Relaxed surfaces of Ag3Ga2Te5 (C2)

Miller indices refer to the conventional cell with roughly a = 14.0 Å, b = 6.3 Å, c = 9.9 Å, beta = 135.0°. A slab's termination, or an adsorbate's site, needn't be the most stable one. Unless it was free, the lattice is the bulk crystal's, which may come from another functional.

A (20-1) slab with CO2H added as an adsorbate (12 Ag, 1 C, 8 Ga, 1 H, 2 O and 20 Te atoms), relaxed in r2SCAN with the first 21 atoms held:
44
Lattice="6.3473 0 0 0 13.6428 0 0 0 28.5998" pbc="T T F"
Te 2.154 2.321 6.384
Te 4.373 8.147 6.935
Ag 0.076 0.849 6.96
Ag 0.401 3.811 7.856
Ag 3.503 10.475 7.901
Te 1.722 6.384 8.092
Te 4.604 13.006 8.15
Ga 3.06 1.505 8.679
Ga 6.128 8.087 8.872
Te 1.23 10.283 9.419
Te 4.617 3.526 9.543
Ga 3.099 5.624 10.241
Ga 6.186 12.4 10.216
Te 1.556 0.744 10.74
Te 4.758 7.511 11.044
Ag 3.081 9.717 11.443
Ag 6.344 2.84 11.621
Te 1.668 4.908 12.273
Te 4.85 11.681 12.304
Ag 3.26 0.18 12.873
Ag 0.086 6.949 13.227
Te 4.857 2.215 13.825
Te 1.709 9.063 13.781
Ag 3.171 4.269 14.492
Ag 6.34 11.061 14.585
Te 1.574 13.289 15.11
Te 4.728 6.389 15.35
Ga 6.263 1.565 15.916
Ga 3.021 8.366 15.903
Te 1.426 3.664 16.564
Te 4.48 10.5 16.576
Ga 3.111 12.708 17.144
Ga 6.219 5.658 17.434
Te 4.836 0.844 18.006
Te 1.444 7.766 17.953
Ag 0.26 10.247 18.242
Ag 3.565 3.368 18.255
Ag 3.248 6.315 19.196
Te 1.682 12.256 19.353
Te 5.341 4.86 19.732
H 4.468 12.474 20.032
C 3.276 10.986 20.253
O 4.463 11.582 20.419
O 3.069 9.868 20.598

A (20-1) slab (12 Ag, 8 Ga and 20 Te atoms), relaxed in r2SCAN with the first 21 atoms held:
40
Lattice="6.3473 0 0 0 13.6428 0 0 0 28.5998" pbc="T T F"
Te 2.154 2.321 6.384
Te 4.373 8.147 6.935
Ag 0.076 0.849 6.96
Ag 0.401 3.811 7.856
Ag 3.503 10.475 7.901
Te 1.722 6.384 8.092
Te 4.604 13.006 8.15
Ga 3.06 1.505 8.679
Ga 6.128 8.087 8.872
Te 1.23 10.283 9.419
Te 4.617 3.526 9.543
Ga 3.099 5.624 10.241
Ga 6.186 12.4 10.216
Te 1.556 0.744 10.74
Te 4.758 7.511 11.044
Ag 3.081 9.717 11.443
Ag 6.344 2.84 11.621
Te 1.668 4.908 12.273
Te 4.85 11.681 12.304
Ag 3.26 0.18 12.873
Ag 0.086 6.949 13.227
Te 4.844 2.222 13.828
Te 1.675 9.093 13.795
Ag 3.163 4.281 14.485
Ag 6.253 11.054 14.657
Te 1.587 13.259 15.054
Te 4.727 6.382 15.356
Ga 6.276 1.503 15.859
Ga 3.015 8.371 15.88
Te 1.443 3.602 16.563
Te 4.404 10.489 16.683
Ga 2.953 12.683 17.229
Ga 6.229 5.625 17.42
Te 1.43 7.767 17.946
Te 4.901 0.744 18.006
Ag 3.578 3.317 18.244
Ag 0.331 10.298 18.197
Ag 3.246 6.285 19.144
Te 1.199 12.626 19.165
Te 5.325 4.813 19.718

A (20-1) slab with CO2H added as an adsorbate (12 Ag, 1 C, 8 Ga, 1 H, 2 O and 20 Te atoms), relaxed in r2SCAN with the first 21 atoms held:
44
Lattice="6.3473 0 0 0 13.6428 0 0 0 28.5998" pbc="T T F"
Te 2.154 2.321 6.384
Te 4.373 8.147 6.935
Ag 0.076 0.849 6.96
Ag 0.401 3.811 7.856
Ag 3.503 10.475 7.901
Te 1.722 6.384 8.092
Te 4.604 13.006 8.15
Ga 3.06 1.505 8.679
Ga 6.128 8.087 8.872
Te 1.23 10.283 9.419
Te 4.617 3.526 9.543
Ga 3.099 5.624 10.241
Ga 6.186 12.4 10.216
Te 1.556 0.744 10.74
Te 4.758 7.511 11.044
Ag 3.081 9.717 11.443
Ag 6.344 2.84 11.621
Te 1.668 4.908 12.273
Te 4.85 11.681 12.304
Ag 3.26 0.18 12.873
Ag 0.086 6.949 13.227
Te 4.845 2.224 13.815
Te 1.68 9.085 13.781
Ag 3.149 4.266 14.506
Ag 6.281 11.057 14.651
Te 1.578 13.282 15.069
Te 4.726 6.376 15.345
Ga 6.255 1.54 15.885
Ga 3.007 8.354 15.882
Te 1.436 3.621 16.586
Te 4.406 10.488 16.64
Ga 3.045 12.723 17.167
Ga 6.214 5.627 17.434
Te 1.427 7.757 17.934
Te 4.931 0.73 18.007
Ag 3.609 3.258 18.238
Ag 0.261 10.252 18.213
Ag 3.218 6.264 19.149
Te 1.419 12.435 19.262
Te 5.313 4.83 19.722
O 3.09 11.531 20.144
C 2.784 10.554 20.974
O 1.671 10.165 21.238
H 3.699 10.122 21.41

A (20-1) slab with CO2H added as an adsorbate (12 Ag, 1 C, 8 Ga, 1 H, 2 O and 20 Te atoms), relaxed in r2SCAN with the first 21 atoms held:
44
Lattice="6.3473 0 0 0 13.6428 0 0 0 28.5998" pbc="T T F"
Te 2.154 2.321 6.384
Te 4.373 8.147 6.935
Ag 0.076 0.849 6.96
Ag 0.401 3.811 7.856
Ag 3.503 10.475 7.901
Te 1.722 6.384 8.092
Te 4.604 13.006 8.15
Ga 3.06 1.505 8.679
Ga 6.128 8.087 8.872
Te 1.23 10.283 9.419
Te 4.617 3.526 9.543
Ga 3.099 5.624 10.241
Ga 6.186 12.4 10.216
Te 1.556 0.744 10.74
Te 4.758 7.511 11.044
Ag 3.081 9.717 11.443
Ag 6.344 2.84 11.621
Te 1.668 4.908 12.273
Te 4.85 11.681 12.304
Ag 3.26 0.18 12.873
Ag 0.086 6.949 13.227
Te 1.668 9.083 13.756
Te 4.881 2.192 13.89
Ag 3.204 4.283 14.485
Ag 0.036 11.152 14.571
Te 1.692 13.316 15.114
Te 4.712 6.431 15.364
Ga 6.31 1.474 15.949
Ga 2.967 8.396 15.888
Te 1.363 3.708 16.526
Te 4.462 10.479 16.484
Ga 3.036 12.548 17.275
Ga 6.216 5.73 17.463
Te 1.429 7.858 17.97
Te 5.171 0.473 18.155
Ag 3.253 4.044 18.37
Ag 6.2 10.096 18.635
Te 1.103 12.513 19.149
Ag 3.638 7.129 19.378
Te 5.264 5.045 19.765
O 3.374 11.402 19.79
O 4.35 9.402 20.038
C 3.39 10.205 20.175
H 2.482 9.818 20.673

A (20-1) slab with CO2H added as an adsorbate (12 Ag, 1 C, 8 Ga, 1 H, 2 O and 20 Te atoms), relaxed in r2SCAN with the first 21 atoms held:
44
Lattice="6.3473 0 0 0 13.6428 0 0 0 28.5998" pbc="T T F"
Te 2.154 2.321 6.384
Te 4.373 8.147 6.935
Ag 0.076 0.849 6.96
Ag 0.401 3.811 7.856
Ag 3.503 10.475 7.901
Te 1.722 6.384 8.092
Te 4.604 13.006 8.15
Ga 3.06 1.505 8.679
Ga 6.128 8.087 8.872
Te 1.23 10.283 9.419
Te 4.617 3.526 9.543
Ga 3.099 5.624 10.241
Ga 6.186 12.4 10.216
Te 1.556 0.744 10.74
Te 4.758 7.511 11.044
Ag 3.081 9.717 11.443
Ag 6.344 2.84 11.621
Te 1.668 4.908 12.273
Te 4.85 11.681 12.304
Ag 3.26 0.18 12.873
Ag 0.086 6.949 13.227
Te 4.855 2.216 13.832
Te 1.71 9.056 13.787
Ag 3.147 4.259 14.509
Ag 6.328 11.049 14.591
Te 1.584 13.282 15.051
Te 4.73 6.364 15.364
Ga 6.264 1.528 15.905
Ga 3.02 8.36 15.915
Te 1.458 3.598 16.612
Te 4.484 10.465 16.597
Ga 3.064 12.648 17.108
Ga 6.234 5.621 17.454
Te 4.977 0.629 18.026
Te 1.394 7.796 17.957
Ag 3.648 3.185 18.241
Ag 0.005 10.185 18.641
Ag 3.255 6.369 19.155
Te 1.496 12.372 19.265
Te 5.281 4.824 19.718
O 3.349 11.536 19.928
O 4.554 9.722 20.333
C 3.476 10.29 20.302
H 2.546 9.773 20.596
